Relaxed structures from a DFT study of Pd on Mo's site in free-standing monolayer 2H-MoSe2

They can include metastable forms and reference structures, such as a clean host or a free molecule. Learned potentials proposed many of the starting structures, and made any amorphous part.

A slab (Mo35PdSe72, charge -2, net moment 2 μB), relaxed in r2SCAN+rVV10:
108
Lattice="19.822 0 0 -9.911 17.1663 0 0 0 19" pbc="T T F"
Se -0.018 2.138 7.68
Se -8.153 16.093 7.708
Se 3.319 1.916 7.766
Se 6.628 1.905 7.799
Se 9.931 1.901 7.828
Se 13.237 1.888 7.847
Se 14.879 4.748 7.838
Se 4.965 4.79 7.797
Se 8.272 4.769 7.823
Se 11.578 4.758 7.838
Se -1.667 4.888 7.751
Se 1.669 4.885 7.754
Se 6.613 7.639 7.829
Se 9.916 7.626 7.838
Se 13.219 7.621 7.835
Se -3.314 7.659 7.823
Se -0.001 7.691 7.805
Se 3.313 7.674 7.81
Se -4.952 10.484 7.824
Se -1.652 10.508 7.819
Se 1.65 10.515 7.826
Se 4.948 10.502 7.836
Se 11.558 10.481 7.845
Se -6.581 13.306 7.787
Se -3.288 13.339 7.816
Se 0.005 13.353 7.827
Se -4.895 16.181 7.764
Se -1.632 16.205 7.814
Se 1.653 16.201 7.841
Se 16.556 1.826 7.893
Se 8.247 10.486 7.853
Se 3.3 13.347 7.855
Se 9.858 13.329 7.859
Se 6.602 13.355 7.887
Se 4.937 16.171 7.857
Se 8.344 16.249 8.064
Pd 0.542 0.362 9.249
Mo 4.962 2.866 9.431
Mo -1.658 3.047 9.431
Mo 1.669 2.995 9.383
Mo 0 5.784 9.446
Mo -6.539 17.117 9.393
Mo 11.575 2.85 9.493
Mo 14.882 2.848 9.501
Mo 8.267 2.855 9.471
Mo 6.609 5.722 9.47
Mo 9.919 5.715 9.487
Mo 13.23 5.715 9.491
Mo -3.295 5.757 9.476
Mo 3.308 5.763 9.451
Mo -4.955 8.591 9.488
Mo -1.654 8.611 9.477
Mo 1.653 8.61 9.474
Mo 4.953 8.591 9.485
Mo 8.26 8.572 9.496
Mo 11.571 8.57 9.494
Mo -6.585 11.437 9.486
Mo -3.301 11.441 9.481
Mo 3.29 11.438 9.501
Mo 6.576 11.423 9.513
Mo 9.905 11.422 9.51
Mo -0.007 11.452 9.487
Mo 11.585 14.176 9.458
Mo -4.944 14.297 9.456
Mo -1.648 14.302 9.478
Mo 1.637 14.295 9.501
Mo 4.921 14.286 9.539
Mo 3.284 17.146 9.511
Mo -3.293 17.155 9.455
Mo -0.003 17.161 9.486
Mo 8.243 14.224 9.587
Mo 6.528 17.048 9.577
Se 3.276 1.901 11.035
Se -0.019 1.959 10.994
Se -8.316 16.193 10.982
Se 6.591 1.906 11.105
Se 9.909 1.905 11.139
Se 16.597 1.895 11.115
Se 1.655 4.811 11.102
Se 4.945 4.76 11.104
Se 8.255 4.76 11.13
Se 11.573 4.761 11.144
Se 14.891 4.764 11.142
Se 3.3 7.64 11.131
Se 6.602 7.617 11.139
Se 9.916 7.618 11.148
Se 13.225 7.621 11.148
Se -3.301 7.651 11.14
Se 0.003 7.66 11.126
Se -4.947 10.491 11.147
Se -1.656 10.501 11.144
Se 1.636 10.493 11.149
Se 11.58 10.477 11.148
Se -6.58 13.343 11.144
Se -3.306 13.355 11.127
Se -4.959 16.21 11.108
Se -1.664 16.212 11.132
Se 13.231 1.902 11.157
Se -1.633 4.853 11.15
Se 4.935 10.474 11.164
Se 8.25 10.471 11.161
Se 3.268 13.329 11.174
Se 6.567 13.301 11.205
Se 9.937 13.317 11.179
Se -0.017 13.35 11.15
Se 1.626 16.205 11.158
Se 4.876 16.172 11.225
Se 8.11 16.104 11.32

A slab (Mo35PdSe72, charge -2), relaxed in r2SCAN+rVV10:
108
Lattice="19.822 0 0 -9.911 17.1663 0 0 0 19" pbc="T T F"
Se 8.154 16.151 7.674
Se 13.198 1.906 7.841
Se 16.509 1.951 7.832
Se 4.942 10.481 7.839
Se 8.25 10.476 7.841
Se 3.288 13.342 7.829
Se 6.592 13.328 7.795
Se 9.945 13.321 7.832
Se 1.637 16.206 7.839
Se 4.928 16.211 7.795
Se 6.576 1.899 7.9
Se 9.892 1.903 7.861
Se 4.933 4.744 7.899
Se -1.646 4.813 7.862
Se 1.639 4.775 7.901
Se 8.242 4.758 7.871
Se 11.556 4.768 7.854
Se 14.869 4.786 7.859
Se -3.3 7.644 7.856
Se 0 7.635 7.879
Se 3.296 7.626 7.871
Se 6.595 7.614 7.861
Se 9.908 7.623 7.854
Se 13.216 7.63 7.853
Se -4.941 10.486 7.856
Se -1.648 10.492 7.857
Se 1.645 10.487 7.852
Se 11.58 10.483 7.859
Se -6.565 13.333 7.862
Se -3.298 13.348 7.879
Se -0.006 13.346 7.852
Se -4.955 16.197 7.901
Se -1.659 16.207 7.871
Se 3.251 1.876 7.988
Se -0.06 1.883 8.054
Se -8.308 16.171 8.054
Mo 16.478 0.028 9.414
Mo 8.263 14.255 9.414
Mo 8.251 2.853 9.531
Mo 11.551 2.858 9.505
Mo 14.846 2.862 9.497
Mo 3.296 5.743 9.55
Mo 6.597 5.718 9.531
Mo 9.905 5.718 9.513
Mo 13.209 5.726 9.509
Mo -3.296 5.755 9.522
Mo -4.952 8.585 9.513
Mo -1.655 8.598 9.522
Mo 1.651 8.598 9.525
Mo 4.95 8.589 9.514
Mo 8.251 8.574 9.505
Mo 11.564 8.576 9.509
Mo -6.574 11.433 9.522
Mo -3.292 11.433 9.522
Mo 0.003 11.445 9.513
Mo 3.298 11.443 9.498
Mo 6.585 11.438 9.488
Mo 9.902 11.425 9.497
Mo -1.639 14.296 9.525
Mo 1.648 14.3 9.498
Mo 4.952 14.303 9.457
Mo -3.289 17.149 9.55
Mo 3.288 17.149 9.488
Mo 0.002 17.158 9.514
Mo 4.947 2.855 9.578
Mo 1.623 2.968 9.632
Mo 18.052 2.976 9.56
Mo -0.004 5.749 9.555
Mo 11.604 14.143 9.561
Mo -4.934 14.287 9.555
Mo -6.528 17.087 9.632
Pd 0.558 0.321 9.805
Se 8.42 16.305 10.926
Se 16.472 1.869 11.149
Se 9.855 13.329 11.149
Se 3.32 13.36 11.14
Se 6.621 13.378 11.111
Se 4.986 16.211 11.111
Se 3.301 1.905 11.245
Se 6.62 1.899 11.205
Se 9.917 1.9 11.171
Se 13.204 1.893 11.15
Se -1.684 4.839 11.233
Se 4.955 4.783 11.205
Se 8.26 4.769 11.178
Se 11.561 4.764 11.163
Se 14.858 4.767 11.159
Se -3.311 7.649 11.18
Se 6.604 7.637 11.171
Se 9.907 7.63 11.163
Se 13.211 7.627 11.166
Se -0.005 7.667 11.189
Se 3.308 7.663 11.187
Se -4.942 10.474 11.18
Se -1.641 10.496 11.18
Se 1.659 10.508 11.171
Se 4.953 10.507 11.16
Se 8.242 10.488 11.15
Se 11.558 10.483 11.159
Se -6.561 13.287 11.234
Se -3.273 13.328 11.19
Se 0.02 13.348 11.171
Se -1.62 16.199 11.187
Se 1.666 16.202 11.16
Se -0.055 2.113 11.325
Se 1.656 4.865 11.252
Se -8.107 16.061 11.326
Se -4.869 16.167 11.252

A slab (Mo35PdSe72, charge -2), relaxed in HSE06:
108
Lattice="19.6876 0 0 -9.8438 17.05 0 0 0 19" pbc="T T F"
Se 8.096 16.041 7.688
Se 16.394 1.94 7.846
Se 6.551 13.239 7.811
Se 9.877 13.227 7.846
Se 3.271 13.255 7.844
Se 4.897 16.104 7.81
Se 6.53 1.886 7.912
Se 9.825 1.891 7.873
Se 13.106 1.894 7.854
Se 1.63 4.75 7.911
Se 4.899 4.712 7.912
Se 8.186 4.726 7.884
Se 11.477 4.736 7.866
Se -1.636 4.783 7.873
Se 14.768 4.757 7.871
Se -3.276 7.595 7.867
Se 0.002 7.586 7.89
Se 3.276 7.577 7.883
Se 6.55 7.562 7.873
Se 9.841 7.571 7.866
Se 13.127 7.579 7.864
Se -4.904 10.415 7.867
Se -1.634 10.423 7.869
Se 1.637 10.419 7.864
Se 4.911 10.411 7.852
Se 8.194 10.403 7.854
Se 11.503 10.411 7.871
Se -6.519 13.241 7.874
Se -3.273 13.258 7.89
Se -0.002 13.258 7.864
Se -4.915 16.086 7.911
Se -1.644 16.098 7.884
Se 1.629 16.097 7.852
Se 3.227 1.863 8.002
Se -0.056 1.877 8.066
Se -8.247 16.062 8.066
Mo 16.364 0.035 9.423
Mo 8.213 14.154 9.423
Mo 8.194 2.834 9.536
Mo 11.471 2.84 9.511
Mo 14.742 2.846 9.502
Mo -3.275 5.722 9.526
Mo 6.551 5.679 9.536
Mo 9.838 5.68 9.518
Mo 13.119 5.689 9.513
Mo -4.917 8.528 9.517
Mo -1.643 8.543 9.526
Mo 1.642 8.543 9.529
Mo 4.918 8.532 9.52
Mo 8.196 8.514 9.511
Mo 11.487 8.517 9.513
Mo 9.836 11.344 9.502
Mo -6.526 11.352 9.526
Mo -3.267 11.356 9.526
Mo 0.005 11.37 9.518
Mo 3.279 11.367 9.504
Mo 6.542 11.36 9.494
Mo -1.625 14.2 9.53
Mo 1.64 14.206 9.504
Mo 4.924 14.209 9.466
Mo 0.004 17.043 9.52
Mo 3.266 17.035 9.494
Mo 4.913 2.836 9.583
Mo 1.61 2.958 9.634
Mo 17.926 2.959 9.565
Mo -0.002 5.714 9.559
Mo 3.274 5.707 9.555
Mo 11.525 14.044 9.565
Mo -4.896 14.191 9.559
Mo -6.477 16.965 9.634
Mo -3.264 17.032 9.555
Pd 0.557 0.322 9.808
Se 8.367 16.197 10.93
Se 13.113 1.883 11.149
Se 16.356 1.861 11.147
Se 8.187 10.414 11.149
Se 9.789 13.234 11.147
Se 3.302 13.273 11.139
Se 6.581 13.287 11.113
Se 4.954 16.105 11.113
Se 3.276 1.891 11.24
Se 6.574 1.886 11.203
Se 9.85 1.888 11.17
Se 8.204 4.736 11.176
Se 11.483 4.733 11.161
Se 14.757 4.739 11.156
Se -1.674 4.812 11.229
Se 4.92 4.751 11.203
Se -3.287 7.601 11.176
Se -0.004 7.618 11.186
Se 3.287 7.614 11.185
Se 6.56 7.585 11.17
Se 9.841 7.578 11.161
Se 13.123 7.576 11.163
Se -4.905 10.402 11.176
Se -1.627 10.427 11.177
Se 1.65 10.439 11.17
Se 4.922 10.437 11.159
Se 11.483 10.41 11.156
Se -6.513 13.194 11.229
Se -3.248 13.238 11.186
Se 0.022 13.259 11.17
Se -1.606 16.09 11.185
Se 1.656 16.093 11.159
Se -0.059 2.105 11.312
Se 1.645 4.838 11.251
Se -8.051 15.946 11.312
Se -4.831 16.055 11.251

A slab (Mo35PdSe72, charge -2, net moment 2 μB), relaxed in HSE06:
108
Lattice="19.6876 0 0 -9.8438 17.05 0 0 0 19" pbc="T T F"
Se -0.024 2.114 7.68
Se -1.658 4.866 7.731
Se 1.656 4.851 7.742
Se -8.074 15.977 7.697
Se 3.302 1.904 7.752
Se 6.587 1.893 7.787
Se 9.864 1.89 7.817
Se 13.146 1.874 7.84
Se 8.218 4.74 7.811
Se 11.499 4.727 7.829
Se 14.776 4.716 7.829
Se 4.934 4.759 7.786
Se -3.291 7.607 7.812
Se 0 7.639 7.794
Se 3.29 7.619 7.798
Se 6.57 7.59 7.819
Se 9.849 7.579 7.829
Se 13.128 7.57 7.825
Se -4.91 10.405 7.812
Se -1.637 10.433 7.807
Se 1.639 10.44 7.815
Se 4.912 10.427 7.828
Se 8.192 10.423 7.846
Se 11.48 10.415 7.836
Se -6.507 13.199 7.763
Se -3.254 13.244 7.802
Se 0.007 13.259 7.815
Se 3.272 13.253 7.846
Se -4.846 16.068 7.75
Se -1.615 16.094 7.801
Se 1.64 16.09 7.831
Se 4.89 16.055 7.844
Se 16.44 1.808 7.895
Se 6.54 13.259 7.873
Se 9.787 13.259 7.868
Se 8.282 16.144 8.077
Pd 0.534 0.335 9.224
Mo 4.931 2.848 9.411
Mo -1.646 3.049 9.412
Mo 1.657 2.971 9.363
Mo -0.001 5.746 9.427
Mo 3.286 5.722 9.432
Mo -8.123 14.082 9.432
Mo -4.895 14.194 9.435
Mo -6.48 17 9.37
Mo -3.262 17.038 9.435
Mo 8.212 2.839 9.452
Mo 11.495 2.831 9.477
Mo 14.775 2.832 9.486
Mo -3.273 5.72 9.459
Mo 6.566 5.685 9.452
Mo 9.852 5.679 9.47
Mo 13.139 5.679 9.475
Mo -4.919 8.529 9.471
Mo 1.643 8.55 9.456
Mo 4.918 8.529 9.468
Mo 8.203 8.518 9.479
Mo 11.494 8.515 9.477
Mo -1.642 8.551 9.459
Mo 6.527 11.342 9.499
Mo 9.841 11.348 9.494
Mo -6.529 11.352 9.467
Mo -3.272 11.361 9.462
Mo -0.006 11.371 9.469
Mo 3.264 11.356 9.485
Mo -1.632 14.204 9.459
Mo 1.622 14.196 9.485
Mo 4.876 14.183 9.527
Mo -0.004 17.045 9.468
Mo 3.255 17.027 9.496
Mo 8.136 14.129 9.583
Mo 6.45 16.924 9.569
Se -0.024 1.932 10.956
Se 3.257 1.887 11.006
Se -8.233 16.081 10.955
Se 6.548 1.894 11.078
Se 9.84 1.893 11.115
Se 13.137 1.889 11.134
Se 16.487 1.886 11.087
Se 4.912 4.727 11.077
Se 8.2 4.729 11.105
Se 11.494 4.731 11.12
Se 14.79 4.735 11.118
Se -1.621 4.828 11.134
Se 1.642 4.775 11.074
Se -3.277 7.599 11.116
Se 0.005 7.606 11.1
Se 3.277 7.584 11.107
Se 6.558 7.566 11.115
Se 9.849 7.57 11.123
Se 13.135 7.571 11.125
Se -4.906 10.415 11.123
Se -1.642 10.427 11.12
Se 1.624 10.417 11.126
Se 4.897 10.396 11.141
Se 8.197 10.405 11.138
Se 11.504 10.411 11.123
Se -6.51 13.242 11.125
Se 9.881 13.249 11.141
Se -3.274 13.261 11.102
Se -0.018 13.256 11.127
Se -4.913 16.097 11.079
Se -1.649 16.101 11.107
Se 1.609 16.093 11.135
Se 3.236 13.232 11.153
Se 6.497 13.197 11.198
Se 4.821 16.055 11.215
Se 8.025 15.987 11.32

A slab (Mo35PdSe72, charge -2), relaxed in HSE06:
108
Lattice="19.6876 0 0 -9.8438 17.05 0 0 0 19" pbc="T T F"
Se 3.296 1.902 7.749
Se -0.034 2.098 7.675
Se 1.652 4.837 7.741
Se -6.496 13.195 7.75
Se -8.044 15.972 7.676
Se -4.827 16.061 7.74
Se 6.587 1.891 7.784
Se 9.859 1.89 7.817
Se 13.127 1.878 7.84
Se 8.214 4.742 7.81
Se 11.491 4.733 7.827
Se 14.765 4.728 7.83
Se -1.664 4.826 7.75
Se 4.931 4.757 7.784
Se -3.288 7.598 7.81
Se -0.001 7.62 7.798
Se 3.288 7.612 7.8
Se 6.567 7.591 7.817
Se 9.845 7.584 7.827
Se 13.124 7.577 7.823
Se -4.906 10.401 7.81
Se -1.631 10.424 7.807
Se 1.642 10.434 7.815
Se 4.913 10.428 7.828
Se 8.191 10.428 7.841
Se 11.478 10.422 7.83
Se -3.244 13.237 7.797
Se 0.015 13.254 7.815
Se 3.279 13.258 7.846
Se -1.606 16.09 7.799
Se 1.645 16.089 7.828
Se 16.388 1.837 7.864
Se 6.538 13.266 7.861
Se 9.786 13.273 7.864
Se 4.914 16.077 7.861
Se 8.33 16.175 8.096
Pd 0.55 0.317 9.202
Mo 4.929 2.844 9.407
Mo -1.703 2.988 9.421
Mo 1.638 2.956 9.359
Mo 0.002 5.722 9.429
Mo 3.282 5.711 9.432
Mo -8.106 14.08 9.42
Mo -4.887 14.19 9.428
Mo -6.463 16.989 9.359
Mo -3.256 17.035 9.432
Mo 8.207 2.839 9.451
Mo 11.483 2.838 9.477
Mo 14.755 2.841 9.487
Mo -3.275 5.717 9.461
Mo 6.563 5.686 9.451
Mo 9.846 5.684 9.469
Mo 13.128 5.688 9.474
Mo -4.917 8.527 9.469
Mo -1.642 8.541 9.459
Mo 1.642 8.54 9.457
Mo 4.918 8.527 9.467
Mo 8.2 8.524 9.477
Mo 11.49 8.524 9.474
Mo -6.528 11.354 9.46
Mo -3.267 11.356 9.459
Mo -0.001 11.365 9.468
Mo 3.266 11.358 9.484
Mo 6.53 11.351 9.495
Mo 9.838 11.357 9.487
Mo -1.626 14.2 9.456
Mo 1.627 14.198 9.483
Mo 4.889 14.189 9.525
Mo 0.001 17.044 9.467
Mo 3.253 17.029 9.495
Mo 8.121 14.152 9.573
Mo 6.474 17.005 9.573
Se -0.029 1.894 10.944
Se -8.219 16.078 10.942
Se 3.252 1.876 10.995
Se 6.546 1.89 11.075
Se 9.834 1.893 11.113
Se 13.119 1.891 11.133
Se 16.431 1.92 11.123
Se 4.911 4.721 11.075
Se 8.196 4.731 11.104
Se 11.485 4.737 11.12
Se 14.776 4.747 11.118
Se -1.628 4.797 11.121
Se 1.639 4.756 11.075
Se -3.277 7.593 11.118
Se 0.003 7.589 11.098
Se 3.276 7.576 11.105
Se 6.557 7.568 11.114
Se 9.846 7.577 11.12
Se 13.129 7.58 11.122
Se -4.905 10.414 11.118
Se -1.638 10.42 11.118
Se 1.628 10.412 11.124
Se 4.9 10.4 11.137
Se 8.198 10.414 11.134
Se 11.5 10.422 11.118
Se -6.502 13.241 11.121
Se 3.245 13.239 11.149
Se -3.269 13.256 11.098
Se -0.012 13.252 11.124
Se 9.879 13.268 11.123
Se -4.905 16.09 11.075
Se -1.643 16.098 11.105
Se 1.614 16.092 11.136
Se 6.502 13.209 11.198
Se 4.848 16.075 11.198
Se 8.038 16.006 11.325

A slab (Mo35PdSe72, charge +2, net moment 2 μB), relaxed in HSE06:
108
Lattice="19.6876 0 0 -9.8438 17.05 0 0 0 19" pbc="T T F"
Se 6.564 1.897 7.846
Se 9.848 1.894 7.842
Se 13.133 1.894 7.845
Se 0.009 2.055 7.82
Se 4.931 4.739 7.844
Se 8.209 4.729 7.845
Se 11.489 4.728 7.845
Se 14.768 4.73 7.843
Se -1.642 4.798 7.839
Se 1.658 4.807 7.833
Se -3.285 7.59 7.844
Se 0.002 7.611 7.841
Se 3.29 7.595 7.844
Se 6.567 7.567 7.843
Se 9.848 7.561 7.844
Se 13.128 7.564 7.842
Se -4.922 10.413 7.844
Se -1.643 10.43 7.844
Se 1.64 10.43 7.843
Se 4.92 10.411 7.842
Se 8.199 10.39 7.844
Se 11.492 10.391 7.843
Se -6.547 13.24 7.827
Se 6.537 13.227 7.822
Se 9.839 13.209 7.841
Se -3.283 13.263 7.848
Se -0.003 13.267 7.843
Se 3.276 13.257 7.847
Se -4.916 16.096 7.835
Se -1.643 16.107 7.847
Se 1.639 16.105 7.846
Se 4.903 16.083 7.83
Se 3.278 1.901 7.857
Se 16.43 1.879 7.855
Se 8.181 16.044 7.882
Se -8.218 16.072 7.88
Mo 6.553 0.002 9.498
Mo 9.844 0.006 9.497
Pd 0.224 0.291 9.501
Mo 4.926 2.847 9.499
Mo 8.208 2.837 9.498
Mo 11.49 2.835 9.497
Mo 14.779 2.838 9.497
Mo -1.625 2.915 9.498
Mo 1.644 2.933 9.5
Mo -3.287 5.694 9.498
Mo 0.008 5.725 9.498
Mo 3.297 5.703 9.498
Mo 6.567 5.678 9.498
Mo 9.85 5.672 9.498
Mo 13.132 5.673 9.497
Mo -1.642 8.538 9.498
Mo 1.645 8.54 9.498
Mo 4.931 8.523 9.498
Mo 8.205 8.504 9.497
Mo 11.49 8.504 9.497
Mo 14.761 8.522 9.497
Mo 6.557 11.35 9.497
Mo 9.846 11.327 9.497
Mo -3.286 11.367 9.497
Mo -0.001 11.375 9.497
Mo 3.284 11.364 9.497
Mo 13.126 11.355 9.497
Mo 8.176 14.103 9.496
Mo 11.495 14.12 9.498
Mo -4.931 14.21 9.498
Mo -1.642 14.213 9.497
Mo 1.638 14.211 9.497
Mo 4.925 14.201 9.496
Mo -6.543 17.024 9.499
Mo 3.288 17.048 9.497
Mo 6.525 17.007 9.496
Se 3.279 1.901 11.141
Se 13.133 1.894 11.149
Se 16.429 1.878 11.139
Se 8.199 10.39 11.15
Se -3.282 13.263 11.147
Se 3.276 13.258 11.147
Se 8.186 16.047 11.105
Se -8.216 16.072 11.117
Se -1.642 16.107 11.148
Se 1.639 16.105 11.148
Se 6.565 1.897 11.151
Se 9.848 1.894 11.153
Se 0.009 2.058 11.18
Se 4.932 4.739 11.153
Se 8.209 4.729 11.151
Se 11.489 4.728 11.15
Se 14.768 4.73 11.152
Se -1.643 4.798 11.158
Se 1.658 4.808 11.165
Se -3.285 7.59 11.151
Se 0.002 7.611 11.155
Se 3.291 7.596 11.152
Se 6.567 7.567 11.153
Se 9.848 7.561 11.151
Se 13.128 7.564 11.152
Se -4.922 10.413 11.151
Se -1.643 10.431 11.151
Se 1.641 10.43 11.151
Se 4.92 10.411 11.153
Se 11.491 10.391 11.151
Se -6.547 13.239 11.168
Se 6.538 13.228 11.171
Se 9.838 13.209 11.152
Se -0.002 13.267 11.151
Se -4.915 16.095 11.161
Se 4.904 16.083 11.162

A slab (Mo35PdSe72, charge +1, net moment 1 μB), relaxed in HSE06:
108
Lattice="19.6876 0 0 -9.8438 17.05 0 0 0 19" pbc="T T F"
Se 8 15.943 7.658
Se 6.502 13.182 7.806
Se 9.866 13.224 7.838
Se 4.852 16.074 7.816
Se 6.555 1.899 7.913
Se 9.843 1.894 7.882
Se 13.135 1.894 7.858
Se 16.465 1.898 7.858
Se 4.928 4.731 7.912
Se 8.206 4.728 7.889
Se 11.493 4.729 7.873
Se 14.782 4.731 7.87
Se -1.619 4.789 7.9
Se 1.662 4.784 7.918
Se -3.279 7.588 7.883
Se 0.004 7.6 7.895
Se 3.285 7.585 7.893
Se 6.563 7.562 7.882
Se 9.851 7.561 7.871
Se 13.134 7.566 7.871
Se -4.92 10.418 7.881
Se -1.648 10.427 7.885
Se 1.627 10.419 7.879
Se 4.903 10.395 7.863
Se 8.199 10.388 7.856
Se 11.5 10.398 7.868
Se 3.245 13.24 7.851
Se -6.544 13.259 7.883
Se -3.291 13.269 7.899
Se -0.019 13.261 7.879
Se -4.935 16.111 7.917
Se -1.655 16.108 7.895
Se 1.617 16.099 7.867
Se 3.269 1.9 7.976
Se 0.029 1.989 7.977
Se -8.276 16.118 8.027
Mo 8.157 14.124 9.413
Mo 6.546 16.975 9.41
Mo 9.844 0.002 9.533
Mo 8.215 2.84 9.546
Mo 11.499 2.835 9.522
Mo 14.788 2.824 9.506
Mo -3.282 5.695 9.536
Mo 6.574 5.683 9.547
Mo 9.856 5.675 9.529
Mo 13.138 5.671 9.523
Mo -1.644 8.539 9.541
Mo 1.643 8.541 9.545
Mo 4.928 8.526 9.534
Mo 8.209 8.51 9.521
Mo 11.492 8.509 9.522
Mo 14.763 8.522 9.53
Mo 6.546 11.334 9.505
Mo 9.84 11.338 9.503
Mo -3.287 11.366 9.54
Mo -0.007 11.372 9.535
Mo 3.274 11.362 9.52
Mo 13.127 11.358 9.533
Mo -1.644 14.211 9.543
Mo 1.631 14.204 9.52
Mo 4.9 14.185 9.476
Mo 3.27 17.045 9.505
Mo 6.563 0.002 9.563
Mo -1.614 2.916 9.566
Mo 4.937 2.854 9.584
Mo 1.654 2.954 9.627
Mo 0.014 5.729 9.566
Mo 3.303 5.714 9.565
Mo 11.499 14.127 9.555
Mo -4.926 14.212 9.56
Mo -6.527 17.024 9.615
Pd 0.366 0.349 9.768
Se 8.257 16.087 10.984
Se 16.436 1.826 11.127
Se 6.549 13.248 11.129
Se 9.79 13.235 11.138
Se 4.933 16.083 11.119
Se 3.31 1.916 11.249
Se 6.59 1.899 11.215
Se 9.867 1.893 11.186
Se 13.148 1.882 11.163
Se 8.224 4.738 11.192
Se 11.499 4.726 11.176
Se 14.771 4.709 11.172
Se -1.655 4.807 11.214
Se 4.947 4.76 11.218
Se -3.291 7.59 11.188
Se -0.002 7.625 11.207
Se 3.297 7.616 11.203
Se 6.576 7.584 11.186
Se 9.852 7.569 11.176
Se 13.127 7.563 11.177
Se -4.926 10.409 11.186
Se -1.645 10.431 11.192
Se 1.641 10.439 11.187
Se 4.92 10.423 11.177
Se 8.199 10.405 11.162
Se 11.476 10.402 11.17
Se -6.55 13.226 11.219
Se -3.276 13.255 11.197
Se 0.003 13.265 11.186
Se 3.282 13.262 11.16
Se -4.878 16.086 11.241
Se -1.625 16.103 11.198
Se 1.649 16.098 11.172
Se 0.013 2.15 11.342
Se 1.672 4.853 11.251
Se -8.134 16.03 11.269

A slab (Mo35PdSe72, charge +1, net moment 3 μB), relaxed in HSE06:
108
Lattice="19.6876 0 0 -9.8438 17.05 0 0 0 19" pbc="T T F"
Se 6.558 1.894 7.849
Se 9.836 1.895 7.847
Se 13.108 1.897 7.849
Se 4.918 4.734 7.849
Se 8.197 4.733 7.85
Se 11.474 4.736 7.849
Se 14.751 4.748 7.848
Se -1.655 4.795 7.829
Se 1.641 4.782 7.835
Se -3.288 7.592 7.846
Se -0.001 7.599 7.848
Se 3.284 7.588 7.849
Se 6.559 7.572 7.847
Se 9.838 7.571 7.849
Se 13.119 7.575 7.847
Se -4.914 10.408 7.846
Se -1.636 10.423 7.847
Se 1.643 10.426 7.847
Se 4.921 10.417 7.848
Se 8.197 10.405 7.849
Se 11.487 10.402 7.848
Se -6.519 13.22 7.829
Se -3.264 13.251 7.849
Se 0.006 13.262 7.847
Se 6.546 13.25 7.831
Se -4.883 16.081 7.835
Se -1.632 16.101 7.849
Se 1.637 16.104 7.848
Se 4.904 16.095 7.831
Se 3.267 1.887 7.865
Se 16.381 1.908 7.853
Se -0.035 1.995 7.855
Se 9.842 13.234 7.853
Se 3.281 13.262 7.853
Se -8.135 16.024 7.855
Se 8.208 16.106 7.909
Mo 9.844 0.003 9.501
Mo 16.332 0.01 9.501
Pd 0.383 0.222 9.497
Mo 4.917 2.84 9.5
Mo 8.196 2.838 9.501
Mo 11.471 2.842 9.5
Mo 1.619 2.917 9.499
Mo 14.743 2.855 9.5
Mo 17.982 2.937 9.499
Mo -3.293 5.705 9.5
Mo -0.003 5.708 9.5
Mo 3.281 5.694 9.5
Mo 6.555 5.68 9.501
Mo 9.836 5.68 9.501
Mo 13.114 5.687 9.5
Mo -1.644 8.534 9.5
Mo 1.643 8.536 9.5
Mo 4.924 8.525 9.5
Mo 8.196 8.515 9.501
Mo 11.481 8.515 9.5
Mo 14.761 8.523 9.5
Mo -6.55 11.347 9.5
Mo 9.843 11.341 9.5
Mo -3.276 11.36 9.5
Mo 0.004 11.37 9.501
Mo 3.283 11.366 9.5
Mo 6.557 11.364 9.5
Mo 8.174 14.14 9.501
Mo 11.534 14.106 9.5
Mo -4.904 14.195 9.5
Mo -1.631 14.206 9.501
Mo 1.64 14.212 9.501
Mo 4.927 14.212 9.5
Mo -6.508 16.995 9.499
Mo -3.273 17.046 9.5
Mo 3.275 17.048 9.5
Se 3.266 1.886 11.134
Se 16.381 1.909 11.148
Se -0.035 1.992 11.142
Se 9.843 13.234 11.148
Se 3.281 13.262 11.148
Se -8.137 16.026 11.142
Se 8.205 16.105 11.094
Se 6.557 1.894 11.152
Se 9.836 1.895 11.154
Se 13.109 1.897 11.151
Se 4.918 4.733 11.152
Se 8.196 4.733 11.152
Se 11.474 4.736 11.152
Se 14.751 4.748 11.152
Se -1.655 4.795 11.171
Se 1.641 4.781 11.164
Se -3.288 7.592 11.155
Se -0.001 7.598 11.152
Se 3.284 7.587 11.152
Se 6.559 7.572 11.154
Se 9.838 7.571 11.152
Se 13.119 7.575 11.154
Se -4.914 10.408 11.155
Se -1.636 10.423 11.154
Se 1.643 10.426 11.154
Se 4.921 10.417 11.153
Se 8.197 10.405 11.152
Se 11.487 10.402 11.152
Se -6.52 13.221 11.171
Se 6.545 13.25 11.17
Se -3.264 13.252 11.152
Se 0.006 13.262 11.154
Se -4.884 16.082 11.165
Se -1.632 16.101 11.152
Se 1.637 16.104 11.153
Se 4.903 16.095 11.17
